Relaxed structures: P-31m Ta2N(10-10) on P4/mmm TiAl(001)

4 cells of Ta2N(10-10) on 13 of TiAl(001), with [1-210] along [320]; the film is strained by +2.8% and −4.2% in the plane and +0.5% along its normal. The learned potential PET-MAD placed the film on the substrate, for up to three pairs of terminations. DFT then relaxed up to 6 Å on each side of the interface, with the rest of the substrate held and the rest of the film rigid, and the same atoms of each slab alone.

The interface (39 Al, 36 N, 72 Ta and 39 Ti atoms), relaxed in r2SCAN+rVV10:
186
Lattice="-8.4186 -5.6124 0 5.6124 -8.4186 0 0 0 38.4" pbc="T T F"
Al -1.406 -12.627 7.054
Al -4.212 -9.821 7.054
Al -1.406 -9.821 7.054
Al 1.4 -9.821 7.054
Al -7.018 -7.015 7.054
Al -4.212 -7.015 7.054
Al -1.406 -7.015 7.054
Al 1.4 -7.015 7.054
Al 4.207 -7.015 7.054
Al -4.212 -4.209 7.054
Al -1.406 -4.209 7.054
Al 1.4 -4.209 7.054
Al -1.406 -1.402 7.054
Ti -2.808 -11.225 8.966
Ti -0.002 -11.225 8.966
Ti -5.614 -8.419 8.966
Ti -2.808 -8.419 8.966
Ti -0.002 -8.419 8.966
Ti 2.805 -8.419 8.966
Ti -5.614 -5.612 8.966
Ti -2.808 -5.612 8.966
Ti -0.002 -5.612 8.966
Ti 2.805 -5.612 8.966
Ti -2.808 -2.806 8.966
Ti -0.002 -2.806 8.966
Ti -0.001 0 8.966
Al -1.405 -12.628 11.005
Al -4.211 -9.822 11.005
Al -1.405 -9.822 11.005
Al 1.402 -9.822 11.005
Al -7.017 -7.016 11.005
Al -4.211 -7.016 11.005
Al -1.405 -7.016 11.005
Al 1.402 -7.016 11.005
Al 4.208 -7.016 11.005
Al -4.211 -4.209 11.005
Al -1.405 -4.209 11.005
Al 1.402 -4.209 11.005
Al -1.405 -1.403 11.005
Ti 2.761 -5.714 12.928
Ti -2.764 -5.511 12.927
Ti 0.061 -11.193 12.969
Ti 5.549 -8.452 12.97
Ti -5.653 -8.448 13.044
Ti -2.77 -8.39 13.044
Ti 0.058 -8.443 13.024
Ti -0.061 -2.783 13.022
Ti -2.804 -11.278 13.063
Ti 2.789 -8.459 13.078
Ti -5.618 -5.561 13.063
Ti -0.001 -5.612 13.061
Ti -2.791 -2.766 13.08
Al -4.345 -10.039 14.835
Al -4.076 -6.8 14.833
Al -1.404 -12.628 14.97
Al -1.222 -9.877 14.982
Al 4.171 -7.136 15.04
Al -7.201 -6.962 14.982
Al -1.381 -6.955 14.971
Al 1.377 -4.271 14.974
Al -4.172 -4.089 15.039
Al 1.434 -7.053 15.13
Al -1.437 -4.173 15.13
Al 1.424 -9.773 15.407
Al -1.426 -1.452 15.41
Ti -2.927 -8.549 16.41
Ti -5.496 -8.286 16.409
Ti -2.85 -11.248 16.7
Ti -5.568 -5.59 16.7
Ti -0.006 -5.617 16.918
Ti -0.419 -8.133 17.34
Ti 0.424 -3.104 17.352
Ti -0.471 -10.927 17.556
Ti 3.141 -7.934 17.568
Ti -7.946 -5.909 17.555
Ti -3.141 -3.287 17.567
Ti -3.137 -6.284 17.68
Ti 3.139 -4.935 17.683
N -0.691 -9.267 19.029
Ta -2.789 -9.147 19.044
Ta -5.628 -7.685 19.043
N 0.693 -1.954 19.029
Ta 1.39 -9.429 19.15
N 3.401 -6.389 19.068
N -3.401 -4.831 19.067
Ta -1.389 -1.79 19.149
Ta -2.939 -12.11 19.209
Ta 1.312 -6.357 19.218
Ta -1.312 -4.862 19.219
Ta -5.479 -4.725 19.209
N -4.209 -8.416 20.549
Ta -0.736 -10.648 20.649
Ta -4.941 -10.396 20.62
Ta -0.744 -7.65 20.578
Ta -3.477 -6.437 20.619
Ta -7.682 -6.186 20.649
Ta 0.746 -3.57 20.58
N -1.403 -12.626 20.653
N 2.807 -9.82 20.701
Ta 3.405 -7.819 20.663
N 0 -5.61 20.66
Ta -3.405 -3.402 20.662
Ta -2.828 -8.977 22.127
Ta -5.589 -7.857 22.128
Ta -2.813 -12.074 22.191
Ta 1.4 -9.273 22.199
N -0.716 -9.117 22.191
N 3.488 -6.299 22.209
Ta 1.368 -6.165 22.18
Ta -1.368 -5.057 22.18
N -3.487 -4.922 22.209
Ta -5.606 -4.759 22.191
N 0.717 -2.104 22.192
Ta -1.399 -1.948 22.199
Ta -0.692 -10.667 23.711
N -2.811 -10.512 23.677
Ta -4.924 -10.361 23.693
Ta 3.512 -7.849 23.722
N 1.394 -7.715 23.688
Ta -0.725 -7.576 23.693
Ta -3.493 -6.473 23.694
N -5.606 -6.32 23.677
Ta -7.725 -6.168 23.712
Ta 0.727 -3.645 23.694
N -1.392 -3.505 23.688
Ta -3.511 -3.373 23.722
Ta -2.798 -12.034 25.244
N 0.704 -11.223 25.244
Ta 1.411 -9.228 25.244
Ta -2.812 -9.008 25.246
N 4.913 -8.416 25.244
Ta -5.605 -7.825 25.244
N -2.102 -7.013 25.244
Ta 1.397 -6.202 25.246
Ta -1.395 -5.019 25.244
Ta -5.618 -4.798 25.246
N 2.107 -4.207 25.244
Ta -1.409 -1.992 25.246
Ta -0.677 -10.65 26.766
N -2.804 -10.521 26.795
Ta -4.932 -10.387 26.768
Ta 3.532 -7.844 26.766
N 1.405 -7.715 26.795
Ta -0.723 -7.581 26.768
Ta -3.483 -6.441 26.766
N -5.61 -6.312 26.795
Ta -7.738 -6.178 26.768
Ta 0.726 -3.635 26.766
N -1.401 -3.506 26.795
Ta -3.529 -3.371 26.768
Ta -2.773 -12.055 28.318
Ta 1.436 -9.249 28.318
N -0.7 -9.117 28.289
Ta -2.836 -8.981 28.314
Ta -5.579 -7.846 28.318
N 3.509 -6.311 28.289
Ta 1.373 -6.175 28.314
Ta -1.37 -5.04 28.318
N -3.506 -4.907 28.289
Ta -5.642 -4.772 28.314
N 0.703 -2.101 28.289
Ta -1.433 -1.966 28.314
Ta -0.712 -10.645 29.831
Ta -4.898 -10.393 29.83
Ta 3.497 -7.839 29.831
Ta -0.689 -7.587 29.83
Ta -3.518 -6.436 29.831
Ta -7.705 -6.183 29.83
Ta 0.691 -3.63 29.831
Ta -3.495 -3.377 29.83
N -1.401 -12.623 29.906
N 2.809 -9.817 29.906
N -4.207 -8.414 29.906
N 0.003 -5.607 29.906
Ta -2.934 -11.924 31.242
Ta -2.671 -9.121 31.236
Ta 1.276 -9.118 31.242
Ta -5.74 -7.715 31.242
Ta 1.539 -6.315 31.236
Ta -5.477 -4.912 31.236
Ta -1.531 -4.909 31.242
Ta -1.268 -2.106 31.236
N -0.697 -9.116 31.396
N 3.513 -6.31 31.396
N -3.503 -4.907 31.396
N 0.706 -2.101 31.396

The slab of P4/mmm TiAl(001) alone (39 Al and 39 Ti atoms), relaxed in r2SCAN+rVV10:
78
Lattice="-8.4186 -5.6124 0 5.6124 -8.4186 0 0 0 23.04" pbc="T T F"
Al -1.406 -12.627 6.567
Al -4.212 -9.821 6.567
Al -1.406 -9.821 6.567
Al 1.4 -9.821 6.567
Al -7.018 -7.015 6.567
Al -4.212 -7.015 6.567
Al -1.406 -7.015 6.567
Al 1.4 -7.015 6.567
Al 4.207 -7.015 6.567
Al -4.212 -4.209 6.567
Al -1.406 -4.209 6.567
Al 1.4 -4.209 6.567
Al -1.406 -1.402 6.567
Ti -2.808 -11.225 8.479
Ti -0.002 -11.225 8.479
Ti -5.614 -8.419 8.479
Ti -2.808 -8.419 8.479
Ti -0.002 -8.419 8.479
Ti 2.805 -8.419 8.479
Ti -5.614 -5.612 8.479
Ti -2.808 -5.612 8.479
Ti -0.002 -5.612 8.479
Ti 2.805 -5.612 8.479
Ti -2.808 -2.806 8.479
Ti -0.002 -2.806 8.479
Ti -0.001 0 8.479
Al -1.405 -12.628 10.518
Al -4.211 -9.822 10.518
Al -1.405 -9.822 10.518
Al 1.402 -9.822 10.518
Al -7.017 -7.016 10.518
Al -4.211 -7.016 10.518
Al -1.405 -7.016 10.518
Al 1.402 -7.016 10.518
Al 4.208 -7.016 10.518
Al -4.211 -4.209 10.518
Al -1.405 -4.209 10.518
Al 1.402 -4.209 10.518
Al -1.405 -1.403 10.518
Ti -2.808 -11.226 12.528
Ti -0.001 -11.226 12.528
Ti -5.614 -8.42 12.528
Ti -2.808 -8.42 12.528
Ti -0.001 -8.42 12.528
Ti 2.805 -8.42 12.528
Ti -5.614 -5.613 12.528
Ti -2.808 -5.613 12.528
Ti -0.001 -5.613 12.528
Ti 2.805 -5.613 12.528
Ti -2.808 -2.807 12.528
Ti -0.001 -2.807 12.528
Ti -0.001 -0.001 12.528
Al -1.404 -12.629 14.547
Al -4.21 -9.823 14.547
Al -1.404 -9.823 14.547
Al 1.402 -9.823 14.547
Al -7.016 -7.017 14.547
Al -4.21 -7.017 14.547
Al -1.404 -7.017 14.547
Al 1.402 -7.017 14.547
Al 4.208 -7.017 14.547
Al -4.21 -4.21 14.547
Al -1.404 -4.21 14.547
Al 1.402 -4.21 14.547
Al -1.404 -1.404 14.547
Ti -2.808 -11.229 16.473
Ti -0.002 -11.229 16.473
Ti -5.614 -8.423 16.473
Ti -2.808 -8.423 16.473
Ti -0.002 -8.423 16.473
Ti 2.805 -8.423 16.473
Ti -5.614 -5.617 16.473
Ti -2.808 -5.617 16.473
Ti -0.002 -5.617 16.473
Ti 2.805 -5.617 16.473
Ti -2.808 -2.81 16.473
Ti -0.002 -2.81 16.473
Ti -0.002 -0.004 16.473

The strained slab of P-31m Ta2N(10-10) alone (36 N and 72 Ta atoms), relaxed in r2SCAN+rVV10:
108
Lattice="-8.4186 -5.6124 0 5.6124 -8.4186 0 0 0 25.6" pbc="T T F"
N -0.699 -9.118 6.635
N 3.51 -6.312 6.635
N -3.506 -4.908 6.635
N 0.704 -2.102 6.635
Ta -2.952 -11.964 6.809
Ta 1.257 -9.157 6.809
Ta -2.656 -9.079 6.81
Ta -5.758 -7.755 6.809
Ta 1.554 -6.273 6.809
Ta -5.462 -4.869 6.81
Ta -1.55 -4.948 6.809
Ta -1.252 -2.064 6.809
N -1.401 -12.625 8.111
N 2.809 -9.818 8.11
N -4.207 -8.415 8.111
N 0.002 -5.609 8.11
Ta -0.704 -10.635 8.176
Ta -4.905 -10.405 8.176
Ta 3.506 -7.829 8.176
Ta -0.695 -7.599 8.176
Ta -3.51 -6.426 8.176
Ta -7.711 -6.196 8.176
Ta 0.7 -3.619 8.176
Ta -3.502 -3.39 8.176
Ta -2.784 -12.055 9.698
Ta 1.425 -9.249 9.698
Ta -2.824 -8.985 9.699
Ta -5.59 -7.845 9.698
Ta 1.385 -6.179 9.699
Ta -1.381 -5.039 9.698
Ta -5.63 -4.776 9.699
Ta -1.421 -1.97 9.699
N -0.699 -9.117 9.76
N 3.51 -6.311 9.76
N -3.506 -4.908 9.76
N 0.704 -2.102 9.76
Ta -0.681 -10.662 11.249
N -2.804 -10.52 11.238
Ta -4.927 -10.379 11.249
Ta 3.528 -7.856 11.249
N 1.405 -7.714 11.238
Ta -0.718 -7.572 11.249
Ta -3.488 -6.453 11.249
N -5.61 -6.311 11.238
Ta -7.733 -6.169 11.249
Ta 0.722 -3.647 11.249
N -1.401 -3.504 11.238
Ta -3.524 -3.363 11.249
Ta -2.798 -12.034 12.794
N 0.705 -11.222 12.794
Ta 1.412 -9.227 12.794
Ta -2.811 -9.007 12.796
N 4.914 -8.416 12.794
Ta -5.604 -7.824 12.794
N -2.101 -7.012 12.794
Ta 1.398 -6.201 12.796
Ta -1.395 -5.018 12.794
Ta -5.618 -4.798 12.796
N 2.108 -4.206 12.794
Ta -1.408 -1.991 12.796
Ta -0.676 -10.649 14.316
N -2.803 -10.52 14.345
Ta -4.932 -10.386 14.318
Ta 3.533 -7.843 14.316
N 1.406 -7.714 14.345
Ta -0.722 -7.58 14.318
Ta -3.482 -6.44 14.316
N -5.609 -6.311 14.345
Ta -7.738 -6.177 14.318
Ta 0.727 -3.634 14.316
N -1.4 -3.505 14.345
Ta -3.528 -3.371 14.318
N -0.7 -9.116 15.838
N 3.51 -6.31 15.838
N -3.506 -4.907 15.838
N 0.704 -2.1 15.838
Ta -2.772 -12.054 15.868
Ta 1.437 -9.248 15.868
Ta -2.835 -8.98 15.864
Ta -5.579 -7.845 15.868
Ta 1.374 -6.174 15.864
Ta -1.369 -5.039 15.868
Ta -5.641 -4.771 15.864
Ta -1.432 -1.965 15.864
Ta -0.711 -10.644 17.381
Ta -4.898 -10.392 17.38
Ta 3.498 -7.838 17.381
Ta -0.688 -7.586 17.38
Ta -3.517 -6.435 17.381
Ta -7.704 -6.183 17.38
Ta 0.692 -3.629 17.381
Ta -3.495 -3.376 17.38
N -1.4 -12.622 17.456
N 2.81 -9.816 17.456
N -4.206 -8.413 17.456
N 0.003 -5.607 17.456
Ta -2.933 -11.923 18.792
Ta -2.67 -9.12 18.786
Ta 1.277 -9.117 18.792
Ta -5.739 -7.714 18.792
Ta 1.539 -6.314 18.786
Ta -5.476 -4.911 18.786
Ta -1.53 -4.908 18.792
Ta -1.267 -2.105 18.786
N -0.696 -9.116 18.946
N 3.513 -6.309 18.946
N -3.502 -4.906 18.946
N 0.707 -2.1 18.946

The interface (39 Al, 36 N, 72 Ta and 39 Ti atoms), relaxed in r2SCAN+rVV10:
186
Lattice="-8.4186 -5.6124 0 5.6124 -8.4186 0 0 0 38.4" pbc="T T F"
Ti -2.811 -11.226 7.099
Ti -0.005 -11.226 7.099
Ti -5.617 -8.42 7.099
Ti -2.811 -8.42 7.099
Ti -0.005 -8.42 7.099
Ti 2.801 -8.42 7.099
Ti 5.608 -8.42 7.099
Ti -5.617 -5.614 7.099
Ti -2.811 -5.614 7.099
Ti -0.005 -5.614 7.099
Ti 2.801 -5.614 7.099
Ti -2.811 -2.808 7.099
Ti -0.005 -2.808 7.099
Al -1.404 -12.625 9.019
Al -4.21 -9.819 9.019
Al -1.404 -9.819 9.019
Al 1.402 -9.819 9.019
Al -7.017 -7.013 9.019
Al -4.211 -7.013 9.019
Al -1.404 -7.013 9.019
Al 1.402 -7.013 9.019
Al 4.208 -7.013 9.019
Al -4.21 -4.207 9.019
Al -1.404 -4.207 9.019
Al 1.402 -4.207 9.019
Al -1.404 -1.4 9.019
Ti -2.808 -11.225 11.037
Ti -0.001 -11.225 11.037
Ti -5.614 -8.419 11.037
Ti -2.808 -8.419 11.037
Ti -0.001 -8.419 11.037
Ti 2.805 -8.419 11.037
Ti -5.614 -5.612 11.037
Ti -2.808 -5.612 11.037
Ti -0.001 -5.612 11.037
Ti 2.805 -5.612 11.037
Ti -2.808 -2.806 11.037
Ti -0.001 -2.806 11.037
Ti -0.001 0 11.037
Al -4.189 -9.854 13.002
Al -4.232 -6.975 13.002
Al -1.354 -6.996 13.021
Al 1.35 -4.221 13.022
Al -1.403 -12.627 13.058
Al -1.312 -9.847 13.053
Al 1.435 -9.821 13.129
Al 1.413 -7.063 13.06
Al 4.235 -7.086 13.072
Al -7.109 -6.984 13.054
Al -1.416 -4.156 13.063
Al -4.237 -4.135 13.073
Al -1.435 -1.401 13.13
Ti -5.669 -8.397 14.858
Ti -2.752 -8.425 14.857
Ti 2.818 -5.66 14.926
Ti -2.823 -5.554 14.931
Ti -2.715 -11.258 15.041
Ti -5.705 -5.57 15.051
Ti -0.001 -5.608 15.074
Ti 0.081 -8.354 15.198
Ti -0.083 -2.862 15.208
Ti 0.061 -11.185 15.347
Ti 2.838 -8.432 15.347
Ti 5.553 -8.446 15.348
Ti -2.838 -2.781 15.356
Al -4.18 -9.717 16.672
Al -4.24 -7.115 16.687
Al -1.651 -6.985 16.845
Al 1.651 -4.227 16.849
Al -1.532 -9.6 17.074
Al -6.893 -7.219 17.078
Al 4.291 -6.65 17.11
Al -4.291 -4.558 17.117
Al -1.402 -12.612 17.178
Al 1.538 -6.825 17.258
Al -1.535 -4.391 17.279
Al 1.329 -9.559 17.563
Al -1.33 -1.638 17.568
N 2.808 -9.799 19.146
N -1.402 -12.604 19.151
Ta -5.012 -10.282 19.195
N -4.206 -8.389 19.169
Ta 3.388 -7.844 19.24
Ta -0.575 -7.584 19.18
Ta -3.394 -6.499 19.196
Ta 0.586 -3.584 19.182
Ta -3.384 -3.336 19.236
Ta -0.574 -10.758 19.269
Ta -7.842 -6.032 19.267
N 0.003 -5.583 19.31
Ta -2.783 -8.983 20.636
Ta -5.63 -7.798 20.635
Ta -2.833 -12.008 20.662
Ta 1.407 -9.247 20.718
N -0.69 -9.108 20.669
N 3.497 -6.271 20.669
Ta 1.393 -6.147 20.71
Ta -1.39 -5.021 20.709
N -3.494 -4.9 20.673
Ta -5.582 -4.778 20.661
N 0.695 -2.062 20.671
Ta -1.403 -1.928 20.718
N -1.401 -12.601 22.237
Ta -0.717 -10.6 22.228
Ta -4.889 -10.388 22.213
N -4.207 -8.391 22.228
Ta 3.476 -7.771 22.243
Ta -0.666 -7.61 22.238
Ta -3.525 -6.394 22.214
Ta -7.698 -6.183 22.228
Ta 0.671 -3.559 22.239
Ta -3.472 -3.399 22.244
N 2.808 -9.795 22.282
N 0.002 -5.584 22.279
N 0.708 -11.198 23.742
N 4.91 -8.389 23.742
N -2.102 -6.99 23.738
N 2.108 -4.179 23.738
Ta -2.822 -11.99 23.754
Ta 1.383 -9.183 23.765
Ta -2.787 -8.999 23.753
Ta -5.628 -7.782 23.753
Ta 1.428 -6.188 23.771
Ta -1.424 -4.98 23.771
Ta -5.594 -4.79 23.755
Ta -1.38 -1.985 23.766
Ta -0.691 -10.609 25.301
N -2.804 -10.494 25.301
Ta -4.918 -10.382 25.303
Ta 3.519 -7.802 25.301
N 1.406 -7.688 25.301
Ta -0.708 -7.576 25.303
Ta -3.497 -6.399 25.301
N -5.61 -6.285 25.301
Ta -7.724 -6.173 25.303
Ta 0.712 -3.593 25.301
N -1.401 -3.478 25.301
Ta -3.515 -3.367 25.303
Ta -2.806 -11.989 26.823
Ta 1.403 -9.183 26.823
Ta -2.797 -9.003 26.825
Ta -5.613 -7.78 26.823
Ta 1.412 -6.196 26.825
Ta -1.403 -4.973 26.823
Ta -5.603 -4.793 26.825
Ta -1.394 -1.987 26.825
N 0.704 -11.196 26.852
N 4.913 -8.39 26.852
N -2.102 -6.986 26.852
N 2.107 -4.18 26.852
N -1.4 -12.6 28.346
N 2.809 -9.794 28.346
N -4.206 -8.391 28.346
N 0.003 -5.585 28.346
Ta -0.7 -10.577 28.375
Ta -4.902 -10.414 28.371
Ta 3.509 -7.771 28.375
Ta -0.693 -7.608 28.371
Ta -3.506 -6.368 28.375
Ta -7.709 -6.205 28.371
Ta 0.703 -3.562 28.375
Ta -3.499 -3.399 28.371
Ta -2.815 -12.023 29.888
Ta 1.394 -9.217 29.888
Ta -2.789 -8.969 29.886
Ta -5.621 -7.814 29.888
Ta 1.42 -6.163 29.886
Ta -1.412 -5.008 29.888
Ta -5.595 -4.76 29.886
Ta -1.386 -1.954 29.886
N -0.696 -9.092 29.963
N 3.513 -6.286 29.963
N -3.502 -4.883 29.963
N 0.707 -2.076 29.963
Ta -0.641 -10.776 31.299
Ta -4.968 -10.208 31.293
Ta 3.568 -7.97 31.299
Ta -0.759 -7.402 31.293
Ta -3.447 -6.567 31.299
Ta -7.774 -5.999 31.293
Ta 0.762 -3.76 31.299
Ta -3.565 -3.193 31.293
N -1.398 -12.597 31.453
N 2.811 -9.791 31.453
N -4.204 -8.388 31.453
N 0.005 -5.582 31.453

The slab of P4/mmm TiAl(001) alone (39 Al and 39 Ti atoms), relaxed in r2SCAN+rVV10:
78
Lattice="-8.4186 -5.6124 0 5.6124 -8.4186 0 0 0 23.04" pbc="T T F"
Ti -2.811 -11.226 6.567
Ti -0.005 -11.226 6.567
Ti -5.617 -8.42 6.567
Ti -2.811 -8.42 6.567
Ti -0.005 -8.42 6.567
Ti 2.801 -8.42 6.567
Ti 5.608 -8.42 6.567
Ti -5.617 -5.614 6.567
Ti -2.811 -5.614 6.567
Ti -0.005 -5.614 6.567
Ti 2.801 -5.614 6.567
Ti -2.811 -2.808 6.567
Ti -0.005 -2.808 6.567
Al -1.404 -12.625 8.486
Al -4.21 -9.819 8.486
Al -1.404 -9.819 8.486
Al 1.402 -9.819 8.486
Al -7.017 -7.013 8.486
Al -4.211 -7.013 8.486
Al -1.404 -7.013 8.486
Al 1.402 -7.013 8.486
Al 4.208 -7.013 8.486
Al -4.21 -4.207 8.486
Al -1.404 -4.207 8.486
Al 1.402 -4.207 8.486
Al -1.404 -1.4 8.486
Ti -2.808 -11.225 10.504
Ti -0.001 -11.225 10.504
Ti -5.614 -8.419 10.504
Ti -2.808 -8.419 10.504
Ti -0.001 -8.419 10.504
Ti 2.805 -8.419 10.504
Ti -5.614 -5.612 10.504
Ti -2.808 -5.612 10.504
Ti -0.001 -5.612 10.504
Ti 2.805 -5.612 10.504
Ti -2.808 -2.806 10.504
Ti -0.001 -2.806 10.504
Ti -0.001 0 10.504
Al -1.405 -12.628 12.518
Al -4.211 -9.822 12.518
Al -1.405 -9.822 12.518
Al 1.402 -9.822 12.518
Al -7.017 -7.015 12.518
Al -4.211 -7.015 12.518
Al -1.405 -7.015 12.518
Al 1.401 -7.015 12.518
Al 4.208 -7.015 12.518
Al -4.211 -4.209 12.518
Al -1.405 -4.209 12.518
Al 1.401 -4.209 12.518
Al -1.405 -1.403 12.518
Ti -2.808 -11.225 14.589
Ti -0.002 -11.225 14.589
Ti -5.614 -8.419 14.588
Ti -2.808 -8.418 14.588
Ti -0.002 -8.419 14.589
Ti 2.804 -8.419 14.589
Ti 5.611 -8.418 14.589
Ti -5.614 -5.612 14.588
Ti -2.808 -5.612 14.588
Ti -0.002 -5.612 14.589
Ti 2.804 -5.612 14.589
Ti -2.808 -2.806 14.589
Ti -0.002 -2.806 14.589
Al -1.405 -12.629 16.468
Al -4.211 -9.822 16.468
Al -1.405 -9.822 16.468
Al 1.401 -9.822 16.468
Al -7.017 -7.016 16.468
Al -4.211 -7.016 16.468
Al -1.405 -7.016 16.468
Al 1.401 -7.016 16.468
Al 4.208 -7.016 16.468
Al -4.211 -4.21 16.468
Al -1.405 -4.21 16.468
Al 1.402 -4.21 16.468
Al -1.405 -1.403 16.468
